Relaxed crystal structures

ScInSe2 (R-3m), relaxed in r2SCAN:
{"group": "R-3m", "cell": {"a": 3.924, "c": 22.954}, "sites": [["Sc", "3a", 0, 0, 0], ["In", "3b", 0, 0, 0.5], ["Se", "6c", 0, 0, 0.2671]]}
